Relaxed crystal structures

LaCuO3 (Pm-3m), relaxed in r2SCAN+rVV10:
{"group": "Pm-3m", "cell": {"a": 3.828}, "sites": [["La", "1a", 0, 0, 0], ["Cu", "1b", 0.5, 0.5, 0.5], ["O", "3c", 0, 0.5, 0.5]]}

LaCuC2 (Amm2), relaxed in r2SCAN+rVV10:
{"group": "Amm2", "cell": {"a": 3.994, "b": 4.538, "c": 6.342}, "sites": [["La", "2a", 0, 0, 0], ["Cu", "2b", 0.5, 0, 0.6178], ["C", "4e", 0.5, 0.1486, 0.3049]]}

LaCuP (P-6m2), relaxed in r2SCAN+rVV10:
{"group": "P-6m2", "cell": {"a": 4.02, "c": 4.26}, "sites": [["La", "1a", 0, 0, 0], ["Cu", "1d", "1/3", "2/3", 0.5], ["P", "1f", "2/3", "1/3", 0.5]]}

LaCuSi3 (I4mm), relaxed in r2SCAN+rVV10:
{"group": "I4mm", "cell": {"a": 4.356, "c": 9.284}, "sites": [["La", "2a", 0, 0, 0], ["Cu", "2a", 0, 0, 0.6384], ["Si", "2a", 0, 0, 0.3804], ["Si", "4b", 0, 0.5, 0.2521]]}

LaCuH3 (Pm-3m), relaxed in r2SCAN:
{"group": "Pm-3m", "cell": {"a": 3.74}, "sites": [["La", "1a", 0, 0, 0], ["Cu", "1b", 0.5, 0.5, 0.5], ["H", "3c", 0, 0.5, 0.5]]}

LaCu2In (Fm-3m), relaxed in r2SCAN+rVV10:
{"group": "Fm-3m", "cell": {"a": 6.814}, "sites": [["La", "4a", 0, 0, 0], ["In", "4b", 0.5, 0.5, 0.5], ["Cu", "8c", 0.25, 0.25, 0.25]]}

La2CuZn (Fm-3m), relaxed in PBEsol:
{"group": "Fm-3m", "cell": {"a": 7.287}, "sites": [["Cu", "4a", 0, 0, 0], ["Zn", "4b", 0.5, 0.5, 0.5], ["La", "8c", 0.25, 0.25, 0.25]]}

La2RuCu (Fm-3m), relaxed in PBEsol:
{"group": "Fm-3m", "cell": {"a": 7.068}, "sites": [["Cu", "4a", 0, 0, 0], ["Ru", "4b", 0.5, 0.5, 0.5], ["La", "8c", 0.25, 0.25, 0.25]]}

LaCuSiH (P3m1), relaxed in r2SCAN+rVV10:
{"group": "P3m1", "cell": {"a": 4.152, "c": 4.369}, "sites": [["La", "1a", 0, 0, 0], ["Cu", "1b", "1/3", "2/3", 0.4759], ["Si", "1c", "2/3", "1/3", 0.5184], ["H", "1b", "1/3", "2/3", 0.0986]]}

LaCuGe3 (I4mm), relaxed in r2SCAN:
{"group": "I4mm", "cell": {"a": 4.574, "c": 9.411}, "sites": [["La", "2a", 0, 0, 0], ["Cu", "2a", 0, 0, 0.6452], ["Ge", "2a", 0, 0, 0.3901], ["Ge", "4b", 0, 0.5, 0.2506]]}

LaCuAl3 (I4mm), relaxed in r2SCAN+rVV10:
{"group": "I4mm", "cell": {"a": 4.269, "c": 10.668}, "sites": [["La", "2a", 0, 0, 0], ["Cu", "2a", 0, 0, 0.6337], ["Al", "2a", 0, 0, 0.4062], ["Al", "4b", 0, 0.5, 0.2498]]}
